Relaxed crystal structures

Ba16Cu15InO24 (Cm), relaxed in r2SCANh:
{"group": "Cm", "cell": {"a": 11.063, "b": 16.246, "c": 13.622, "beta": 102.52}, "sites": [["Ba", "2a", 0, 0, 0], ["Ba", "2a", 0.2066, 0, 0.7472], ["Ba", "2a", 0.4945, 0, 0.0064], ["Ba", "2a", 0.7035, 0, 0.7373], ["Ba", "4b", 0.0018, 0.1285, 0.5247], ["Ba", "4b", 0.1891, 0.3747, 0.2355], ["Ba", "4b", 0.2074, 0.126, 0.232], ["Ba", "4b", 0.2066, 0.2525, 0.741], ["Ba", "4b", 0.4941, 0.2514, 0.0102], ["Ba", "4b", 0.4981, 0.1233, 0.5101], ["Cu", "2a", 0.2398, 0, 0.4662], ["Cu", "2a", 0.4491, 0, 0.2925], ["Cu", "2a", 0.7357, 0, 0.4461], ["Cu", "4b", 0.2395, 0.3751, 0.9584], ["Cu", "4b", 0.2431, 0.2504, 0.4593], ["Cu", "4b", 0.2458, 0.1279, 0.9558], ["Cu", "4b", 0.4545, 0.2567, 0.2922], ["Cu", "4b", 0.4572, 0.3733, 0.7954], ["Cu", "4b", 0.4592, 0.1259, 0.7896], ["In", "2a", 0.0009, 0, 0.3234], ["O", "2a", 0.0412, 0, 0.1832], ["O", "2a", 0.1507, 0, 0.5628], ["O", "2a", 0.3486, 0, 0.3812], ["O", "2a", 0.5343, 0, 0.197], ["O", "2a", 0.6552, 0, 0.545], ["O", "2a", 0.8124, 0, 0.3412], ["O", "4b", 0.0492, 0.2431, 0.2033], ["O", "4b", 0.0552, 0.376, 0.7019], ["O", "4b", 0.0588, 0.1281, 0.7127], ["O", "4b", 0.1414, 0.3743, 0.0446], ["O", "4b", 0.1474, 0.2504, 0.5478], ["O", "4b", 0.1481, 0.1278, 0.0416], ["O", "4b", 0.3461, 0.3752, 0.8748], ["O", "4b", 0.3485, 0.248, 0.3752], ["O", "4b", 0.3538, 0.1279, 0.8738]]}

KBa16Cu15O24 (Cm), relaxed in r2SCANh:
{"group": "Cm", "cell": {"a": 11.397, "b": 16.25, "c": 13.225, "beta": 104.73}, "sites": [["K", "2a", 0, 0, 0], ["Ba", "2a", 0.1556, 0, 0.4362], ["Ba", "2a", 0.3501, 0, 0.1737], ["Ba", "2a", 0.6579, 0, 0.4429], ["Ba", "2a", 0.8288, 0, 0.1896], ["Ba", "4b", 0.1582, 0.2525, 0.4409], ["Ba", "4b", 0.1611, 0.3772, 0.9434], ["Ba", "4b", 0.1825, 0.1291, 0.9246], ["Ba", "4b", 0.3508, 0.2473, 0.1744], ["Ba", "4b", 0.3638, 0.1261, 0.6714], ["Ba", "4b", 0.3704, 0.3788, 0.6773], ["Cu", "2a", 0.1253, 0, 0.7183], ["Cu", "2a", 0.4129, 0, 0.8904], ["Cu", "2a", 0.6159, 0, 0.7209], ["Cu", "4b", 0.1007, 0.1246, 0.2124], ["Cu", "4b", 0.1019, 0.3714, 0.2235], ["Cu", "4b", 0.1186, 0.2524, 0.72], ["Cu", "4b", 0.399, 0.1248, 0.3922], ["Cu", "4b", 0.4066, 0.3724, 0.3919], ["Cu", "4b", 0.4174, 0.2549, 0.893], ["O", "2a", 0.0295, 0, 0.807], ["O", "2a", 0.2209, 0, 0.6318], ["O", "2a", 0.3204, 0, 0.9788], ["O", "2a", 0.5096, 0, 0.8016], ["O", "2a", 0.7177, 0, 0.6409], ["O", "2a", 0.7868, 0, 0.0013], ["O", "4b", 0.0005, 0.3791, 0.3079], ["O", "4b", 0.0064, 0.1329, 0.3042], ["O", "4b", 0.0151, 0.2467, 0.804], ["O", "4b", 0.1902, 0.1186, 0.1202], ["O", "4b", 0.2011, 0.3659, 0.1418], ["O", "4b", 0.2191, 0.2536, 0.6389], ["O", "4b", 0.2999, 0.1265, 0.4742], ["O", "4b", 0.3087, 0.3772, 0.4757], ["O", "4b", 0.3207, 0.2562, 0.9781]]}

LiBa16Cu15O24 (Cm), no spin, relaxed in r2SCANh:
{"group": "Cm", "cell": {"a": 11.232, "b": 16.224, "c": 13.268, "beta": 103.24}, "sites": [["Ba", "2a", 0.0016, 0, 0.0054], ["Ba", "2a", 0.2052, 0, 0.7295], ["Ba", "2a", 0.5, 0, 0], ["Ba", "2a", 0.7065, 0, 0.7331], ["Ba", "4b", -0.0057, 0.1258, 0.5031], ["Ba", "4b", 0.2026, 0.375, 0.2342], ["Ba", "4b", 0.2048, 0.1236, 0.2315], ["Ba", "4b", 0.2049, 0.2498, 0.7333], ["Ba", "4b", 0.5002, 0.2497, 0.0011], ["Ba", "4b", 0.5024, 0.1245, 0.5007], ["Cu", "2a", 0.245, 0, 0.4499], ["Cu", "2a", 0.4577, 0, 0.2831], ["Cu", "2a", 0.7483, 0, 0.448], ["Cu", "4b", 0.2472, 0.375, 0.9524], ["Cu", "4b", 0.2455, 0.2482, 0.4514], ["Cu", "4b", 0.2467, 0.1248, 0.9499], ["Cu", "4b", 0.457, 0.2506, 0.283], ["Cu", "4b", 0.4586, 0.3752, 0.7841], ["Cu", "4b", 0.4585, 0.1246, 0.7818], ["Li", "2a", -0.0329, 0, 0.2899], ["O", "2a", 0.0601, 0, 0.2006], ["O", "2a", 0.139, 0, 0.529], ["O", "2a", 0.3571, 0, 0.3716], ["O", "2a", 0.5547, 0, 0.1962], ["O", "2a", 0.652, 0, 0.5362], ["O", "2a", 0.8513, 0, 0.3612], ["O", "4b", 0.0561, 0.249, 0.198], ["O", "4b", 0.0583, 0.3754, 0.6971], ["O", "4b", 0.0578, 0.1242, 0.6988], ["O", "4b", 0.1483, 0.3754, 0.0378], ["O", "4b", 0.1463, 0.2481, 0.5367], ["O", "4b", 0.1475, 0.1258, 0.0351], ["O", "4b", 0.352, 0.3736, 0.8674], ["O", "4b", 0.3522, 0.2504, 0.368], ["O", "4b", 0.3523, 0.124, 0.8655]]}

Ba16Cu15AuO24 (Cm), relaxed in r2SCANh:
{"group": "Cm", "cell": {"a": 11.248, "b": 16.259, "c": 13.329, "beta": 103.43}, "sites": [["Ba", "2a", 0, 0, 0], ["Ba", "2a", 0.1987, 0, 0.7332], ["Ba", "2a", 0.4958, 0, 0.0014], ["Ba", "2a", 0.6965, 0, 0.7405], ["Ba", "4b", 0.2003, 0.2495, 0.7331], ["Ba", "4b", 0.2008, 0.3755, 0.2325], ["Ba", "4b", 0.2042, 0.1262, 0.2323], ["Ba", "4b", 0.4923, 0.1268, 0.504], ["Ba", "4b", 0.4962, 0.2498, 0.0019], ["Ba", "4b", 0.4983, 0.3751, 0.5001], ["Cu", "2a", 0.2436, 0, 0.4511], ["Cu", "2a", 0.4553, 0, 0.284], ["Cu", "2a", 0.9633, 0, 0.2776], ["Cu", "4b", 0.2426, 0.1257, 0.9515], ["Cu", "4b", 0.2427, 0.2515, 0.4513], ["Cu", "4b", 0.2439, 0.3746, 0.9522], ["Cu", "4b", 0.4528, 0.1259, 0.784], ["Cu", "4b", 0.4531, 0.3748, 0.7823], ["Cu", "4b", 0.4547, 0.2511, 0.2836], ["Au", "2a", 0.7411, 0, 0.4537], ["O", "2a", 0.0634, 0, 0.1943], ["O", "2a", 0.1455, 0, 0.5367], ["O", "2a", 0.3511, 0, 0.3691], ["O", "2a", 0.5517, 0, 0.1971], ["O", "2a", 0.6326, 0, 0.5479], ["O", "2a", 0.8511, 0, 0.3541], ["O", "4b", 0.0513, 0.1251, 0.6967], ["O", "4b", 0.0522, 0.3727, 0.7], ["O", "4b", 0.0531, 0.2497, 0.1983], ["O", "4b", 0.1443, 0.1267, 0.0365], ["O", "4b", 0.1441, 0.2503, 0.5364], ["O", "4b", 0.144, 0.3752, 0.0361], ["O", "4b", 0.3471, 0.1238, 0.8672], ["O", "4b", 0.3492, 0.2524, 0.3679], ["O", "4b", 0.3493, 0.3741, 0.868]]}

Ba16Cu15InO24 (Cm), no spin, relaxed in r2SCANh:
{"group": "Cm", "cell": {"a": 11.518, "b": 16.255, "c": 13.083, "beta": 102.64}, "sites": [["In", "2a", -0.0422, 0, -0.048], ["Ba", "2a", 0.1584, 0, 0.4425], ["Ba", "2a", 0.3595, 0, 0.1792], ["Ba", "2a", 0.6613, 0, 0.4395], ["Ba", "2a", 0.8557, 0, 0.1769], ["Ba", "4b", 0.1627, 0.2504, 0.4398], ["Ba", "4b", 0.1509, 0.3743, 0.9409], ["Ba", "4b", 0.1846, 0.1308, 0.9415], ["Ba", "4b", 0.3671, 0.2546, 0.1769], ["Ba", "4b", 0.362, 0.1248, 0.6726], ["Ba", "4b", 0.3608, 0.3767, 0.6736], ["Cu", "2a", 0.1094, 0, 0.7221], ["Cu", "2a", 0.4096, 0, 0.8918], ["Cu", "2a", 0.6122, 0, 0.718], ["Cu", "4b", 0.1201, 0.1257, 0.2203], ["Cu", "4b", 0.1138, 0.3751, 0.2228], ["Cu", "4b", 0.1168, 0.2482, 0.7204], ["Cu", "4b", 0.4066, 0.125, 0.3937], ["Cu", "4b", 0.4105, 0.3762, 0.3915], ["Cu", "4b", 0.4138, 0.2593, 0.8941], ["O", "2a", -0.0086, 0, 0.7943], ["O", "2a", 0.217, 0, 0.6442], ["O", "2a", 0.3156, 0, 0.9809], ["O", "2a", 0.5036, 0, 0.799], ["O", "2a", 0.7148, 0, 0.6361], ["O", "2a", 0.781, 0, -0.0448], ["O", "4b", 0.0132, 0.3737, 0.3109], ["O", "4b", 0.0126, 0.1206, 0.3037], ["O", "4b", 0.016, 0.2478, 0.8084], ["O", "4b", 0.2259, 0.1307, 0.1402], ["O", "4b", 0.2159, 0.3756, 0.1406], ["O", "4b", 0.2181, 0.2497, 0.6377], ["O", "4b", 0.3033, 0.1238, 0.475], ["O", "4b", 0.3079, 0.3749, 0.4734], ["O", "4b", 0.3133, 0.2607, 0.9777]]}

Ba16Cu15GaO24 (Cm), relaxed in r2SCAN:
{"group": "Cm", "cell": {"a": 11.204, "b": 16.264, "c": 13.267, "beta": 101.55}, "sites": [["Ba", "2a", 0, 0, 0], ["Ba", "2a", 0.2084, 0, 0.7307], ["Ba", "2a", 0.4817, 0, 0.0033], ["Ba", "2a", 0.7113, 0, 0.7381], ["Ba", "4b", 0.0076, 0.1249, 0.5028], ["Ba", "4b", 0.0139, 0.3753, 0.5046], ["Ba", "4b", 0.2106, 0.2494, 0.7344], ["Ba", "4b", 0.222, 0.1196, 0.2209], ["Ba", "4b", 0.2295, 0.369, 0.2362], ["Ba", "4b", 0.4995, 0.2451, 0.0056], ["Cu", "2a", 0.2606, 0, 0.4516], ["Cu", "2a", 0.7552, 0, 0.4523], ["Cu", "2a", 0.9692, 0, 0.2818], ["Cu", "4b", 0.2399, 0.1277, 0.9448], ["Cu", "4b", 0.2464, 0.3774, 0.9573], ["Cu", "4b", 0.2568, 0.2468, 0.4515], ["Cu", "4b", 0.4614, 0.3739, 0.7863], ["Cu", "4b", 0.4628, 0.1247, 0.7832], ["Cu", "4b", 0.4753, 0.2474, 0.2852], ["Ga", "2a", 0.4836, 0, 0.2773], ["O", "2a", 0.0692, 0, 0.1957], ["O", "2a", 0.1538, 0, 0.533], ["O", "2a", 0.3711, 0, 0.1578], ["O", "2a", 0.3782, 0, 0.3748], ["O", "2a", 0.6612, 0, 0.5445], ["O", "2a", 0.8537, 0, 0.3591], ["O", "4b", 0.0612, 0.1246, 0.6989], ["O", "4b", 0.0653, 0.3738, 0.6989], ["O", "4b", 0.0767, 0.2522, 0.2004], ["O", "4b", 0.1354, 0.1302, 0.0273], ["O", "4b", 0.1465, 0.3825, 0.0446], ["O", "4b", 0.1563, 0.2473, 0.5379], ["O", "4b", 0.3503, 0.3713, 0.8689], ["O", "4b", 0.3551, 0.1194, 0.8674], ["O", "4b", 0.3629, 0.2524, 0.3654]]}

Ba15CaCu16O24 (Cm), relaxed in r2SCAN:
{"group": "Cm", "cell": {"a": 11.142, "b": 16.175, "c": 13.26, "beta": 103.27}, "sites": [["Ba", "2a", 0, 0, 0], ["Ba", "2a", 0.2125, 0, 0.7369], ["Ba", "2a", 0.5076, 0, 0.0042], ["Ba", "4b", 0.0068, 0.1262, 0.5061], ["Ba", "4b", 0.0066, 0.2506, 0.0032], ["Ba", "4b", 0.0119, 0.3785, 0.5079], ["Ba", "4b", 0.2125, 0.1245, 0.2353], ["Ba", "4b", 0.2127, 0.2547, 0.7379], ["Ba", "4b", 0.2158, 0.3748, 0.2366], ["Ca", "2a", 0.7013, 0, 0.7329], ["Cu", "2a", 0.2536, 0, 0.4546], ["Cu", "2a", 0.468, 0, 0.2867], ["Cu", "2a", 0.7597, 0, 0.4629], ["Cu", "2a", 0.9667, 0, 0.2885], ["Cu", "4b", 0.2468, 0.3816, 0.9454], ["Cu", "4b", 0.2525, 0.1246, 0.9535], ["Cu", "4b", 0.2545, 0.2491, 0.4555], ["Cu", "4b", 0.4579, 0.3824, 0.7797], ["Cu", "4b", 0.4677, 0.2484, 0.2869], ["Cu", "4b", 0.4688, 0.1201, 0.7876], ["O", "2a", 0.0628, 0, 0.2003], ["O", "2a", 0.1545, 0, 0.5405], ["O", "2a", 0.3633, 0, 0.3726], ["O", "2a", 0.566, 0, 0.2], ["O", "2a", 0.6699, 0, 0.5561], ["O", "2a", 0.8571, 0, 0.3706], ["O", "4b", 0.0647, 0.2505, 0.1992], ["O", "4b", 0.0668, 0.1276, 0.703], ["O", "4b", 0.0695, 0.3863, 0.7035], ["O", "4b", 0.151, 0.1242, 0.0374], ["O", "4b", 0.1559, 0.2512, 0.5418], ["O", "4b", 0.1576, 0.3732, 0.0391], ["O", "4b", 0.3375, 0.3963, 0.8494], ["O", "4b", 0.3614, 0.1289, 0.8711], ["O", "4b", 0.3608, 0.2478, 0.3709]]}

TlBa16Cu15O24 (Cm), relaxed in r2SCANh:
{"group": "Cm", "cell": {"a": 11.515, "b": 16.244, "c": 13.116, "beta": 103.55}, "sites": [["Tl", "2a", 0, 0, 0], ["Ba", "2a", 0.1274, 0, 0.7885], ["Ba", "2a", 0.31, 0, 0.5311], ["Ba", "2a", 0.6158, 0, 0.795], ["Ba", "2a", 0.8119, 0, 0.5328], ["Ba", "4b", 0.1046, 0.122, 0.2968], ["Ba", "4b", 0.1068, 0.3743, 0.3004], ["Ba", "4b", 0.1085, 0.2479, 0.796], ["Ba", "4b", 0.2862, 0.3702, 0.038], ["Ba", "4b", 0.3087, 0.2486, 0.5319], ["Ba", "4b", 0.3177, 0.1258, 0.0306], ["Cu", "2a", 0.3562, 0, 0.2527], ["Cu", "2a", 0.5588, 0, 0.0811], ["Cu", "2a", 0.8534, 0, 0.2541], ["Cu", "4b", 0.0551, 0.2416, 0.0789], ["Cu", "4b", 0.0605, 0.1249, 0.5806], ["Cu", "4b", 0.0661, 0.3749, 0.579], ["Cu", "4b", 0.3526, 0.2505, 0.252], ["Cu", "4b", 0.357, 0.3745, 0.7556], ["Cu", "4b", 0.3614, 0.1264, 0.749], ["O", "2a", 0.1882, 0, 0.9951], ["O", "2a", 0.2542, 0, 0.3336], ["O", "2a", 0.4633, 0, 0.1717], ["O", "2a", 0.6523, 0, 0.9927], ["O", "2a", 0.7485, 0, 0.3334], ["O", "2a", 0.9651, 0, 0.1781], ["O", "4b", 0.1546, 0.2405, 0.9954], ["O", "4b", 0.1615, 0.1241, 0.4984], ["O", "4b", 0.1681, 0.3747, 0.4981], ["O", "4b", 0.2515, 0.2489, 0.3337], ["O", "4b", 0.2549, 0.3716, 0.8382], ["O", "4b", 0.2606, 0.1285, 0.8308], ["O", "4b", 0.4539, 0.2532, 0.1651], ["O", "4b", 0.4601, 0.376, 0.669], ["O", "4b", 0.4611, 0.1239, 0.6616]]}

NaBa16Cu15O24 (Cm), relaxed in r2SCANh:
{"group": "Cm", "cell": {"a": 11.314, "b": 16.212, "c": 13.288, "beta": 103.51}, "sites": [["Na", "2a", 0, 0, 0], ["Ba", "2a", 0.0084, 0, 0.6856], ["Ba", "2a", 0.2043, 0, 0.403], ["Ba", "2a", 0.4989, 0, 0.6794], ["Ba", "2a", 0.7034, 0, 0.4211], ["Ba", "4b", 0.0026, 0.3748, 0.1848], ["Ba", "4b", 0.1976, 0.3769, 0.9176], ["Ba", "4b", 0.2047, 0.2487, 0.4158], ["Ba", "4b", 0.2137, 0.1266, 0.9076], ["Ba", "4b", 0.4828, 0.3714, 0.1892], ["Ba", "4b", 0.4987, 0.2487, 0.684], ["Cu", "2a", 0.2428, 0, 0.1282], ["Cu", "2a", 0.4569, 0, 0.9683], ["Cu", "2a", 0.7362, 0, 0.1348], ["Cu", "4b", 0.2427, 0.2461, 0.1329], ["Cu", "4b", 0.2458, 0.1252, 0.6274], ["Cu", "4b", 0.2477, 0.3745, 0.6361], ["Cu", "4b", 0.4571, 0.1248, 0.4623], ["Cu", "4b", 0.4566, 0.2538, 0.9669], ["Cu", "4b", 0.4571, 0.3753, 0.4676], ["O", "2a", 0.0852, 0, 0.8741], ["O", "2a", 0.1188, 0, 0.1882], ["O", "2a", 0.3673, 0, 0.0647], ["O", "2a", 0.5441, 0, 0.8749], ["O", "2a", 0.6477, 0, 0.228], ["O", "2a", 0.8298, 0, 0.0436], ["O", "4b", 0.0546, 0.2467, 0.8817], ["O", "4b", 0.0569, 0.1221, 0.3835], ["O", "4b", 0.0586, 0.3728, 0.3807], ["O", "4b", 0.1447, 0.2444, 0.2184], ["O", "4b", 0.1474, 0.1306, 0.7117], ["O", "4b", 0.1479, 0.376, 0.7201], ["O", "4b", 0.3484, 0.119, 0.5419], ["O", "4b", 0.3513, 0.2529, 0.0515], ["O", "4b", 0.351, 0.3703, 0.5505]]}

Ba16AgCu15O24 (Cm), relaxed in r2SCANh:
{"group": "Cm", "cell": {"a": 11.267, "b": 16.243, "c": 13.32, "beta": 103.53}, "sites": [["Ag", "2a", 0, 0, 0], ["Ba", "2a", 0.0426, 0, 0.7145], ["Ba", "2a", 0.24, 0, 0.4493], ["Ba", "2a", 0.5374, 0, 0.7182], ["Ba", "2a", 0.738, 0, 0.4541], ["Ba", "4b", 0.0321, 0.1252, 0.2208], ["Ba", "4b", 0.0337, 0.3743, 0.2205], ["Ba", "4b", 0.0362, 0.2507, 0.7195], ["Ba", "4b", 0.2355, 0.3755, 0.9535], ["Ba", "4b", 0.2404, 0.2496, 0.4508], ["Ba", "4b", 0.2465, 0.127, 0.9477], ["Cu", "2a", 0.2789, 0, 0.1676], ["Cu", "2a", 0.4917, 0, 0.0021], ["Cu", "2a", 0.7751, 0, 0.1751], ["Cu", "4b", 0.2811, 0.2502, 0.1692], ["Cu", "4b", 0.284, 0.1261, 0.6674], ["Cu", "4b", 0.2842, 0.3749, 0.6715], ["Cu", "4b", 0.4933, 0.253, 0.0018], ["Cu", "4b", 0.4927, 0.3746, 0.5014], ["Cu", "4b", 0.494, 0.1254, 0.5003], ["O", "2a", 0.112, 0, 0.906], ["O", "2a", 0.1788, 0, 0.2515], ["O", "2a", 0.3896, 0, 0.0887], ["O", "2a", 0.5867, 0, 0.9144], ["O", "2a", 0.6769, 0, 0.2599], ["O", "2a", 0.8769, 0, 0.0895], ["O", "4b", 0.092, 0.1246, 0.417], ["O", "4b", 0.0916, 0.2486, 0.9166], ["O", "4b", 0.093, 0.3735, 0.4162], ["O", "4b", 0.1824, 0.249, 0.2541], ["O", "4b", 0.1849, 0.1285, 0.7514], ["O", "4b", 0.1857, 0.3754, 0.7567], ["O", "4b", 0.3874, 0.2531, 0.0857], ["O", "4b", 0.3876, 0.3732, 0.5857], ["O", "4b", 0.3889, 0.1231, 0.5838]]}

Ba15SrCu16O24 (Cm), relaxed in r2SCANh:
{"group": "Cm", "cell": {"a": 11.197, "b": 16.19, "c": 13.257, "beta": 103.34}, "sites": [["Ba", "2a", 0, 0, 0], ["Ba", "2a", 0.2076, 0, 0.7338], ["Ba", "2a", 0.5031, 0, 0.0017], ["Ba", "4b", 0.0032, 0.1256, 0.5025], ["Ba", "4b", 0.0026, 0.2499, 0.001], ["Ba", "4b", 0.0064, 0.3769, 0.504], ["Ba", "4b", 0.2076, 0.1248, 0.2333], ["Ba", "4b", 0.2078, 0.2522, 0.7345], ["Ba", "4b", 0.2085, 0.3748, 0.2339], ["Sr", "2a", 0.7025, 0, 0.7331], ["Cu", "2a", 0.2503, 0, 0.4525], ["Cu", "2a", 0.4618, 0, 0.2837], ["Cu", "2a", 0.753, 0, 0.4562], ["Cu", "2a", 0.961, 0, 0.2841], ["Cu", "4b", 0.2461, 0.3784, 0.948], ["Cu", "4b", 0.2494, 0.125, 0.9517], ["Cu", "4b", 0.2507, 0.2494, 0.4528], ["Cu", "4b", 0.4568, 0.379, 0.7798], ["Cu", "4b", 0.4614, 0.2493, 0.2835], ["Cu", "4b", 0.4625, 0.1228, 0.7842], ["O", "2a", 0.0598, 0, 0.1985], ["O", "2a", 0.1504, 0, 0.5373], ["O", "2a", 0.3578, 0, 0.3695], ["O", "2a", 0.5603, 0, 0.1978], ["O", "2a", 0.6586, 0, 0.5455], ["O", "2a", 0.8537, 0, 0.3673], ["O", "4b", 0.0597, 0.25, 0.1972], ["O", "4b", 0.0614, 0.1263, 0.6992], ["O", "4b", 0.0633, 0.3802, 0.7002], ["O", "4b", 0.1488, 0.1248, 0.0359], ["O", "4b", 0.1514, 0.2504, 0.5382], ["O", "4b", 0.1509, 0.3737, 0.0368], ["O", "4b", 0.3446, 0.3868, 0.8578], ["O", "4b", 0.3561, 0.1269, 0.868], ["O", "4b", 0.356, 0.2489, 0.3681]]}
